Relaxed point defects in ZrTaC2 (I41/amd)

Each is one defect in a periodic cell, named by the atoms that it adds and removes. Nearby atoms may have rearranged, and its site needn't be the most stable one. Unless it was free, the lattice is the bulk crystal's, which may come from another functional.

One interstitial H atom (C8HTa4Zr4), relaxed in r2SCAN with the lattice free:
17
Lattice="4.6331 4.6128 0.0003 -9.2426 -9.2486 9.1764 16.1638 11.5831 -13.753" pbc="T T T"
C 18.471 13.911 -11.515
C 16.14 11.583 -11.437
Ta 11.586 7.013 -9.164
Zr 13.829 9.282 -9.161
C 11.531 6.96 -6.928
C 9.212 4.665 -6.836
Zr 9.253 6.936 -6.801
Zr 6.926 2.394 -4.607
Ta 9.049 4.61 -4.614
C 6.902 4.654 -4.631
C 9.226 6.948 -4.544
Ta 4.627 2.313 -2.344
Zr 6.903 4.652 -2.284
C 4.68 2.306 -0.075
C 2.284 0.029 0.027
H 3.947 2.89 0.559
Ta 2.265 0.047 2.258
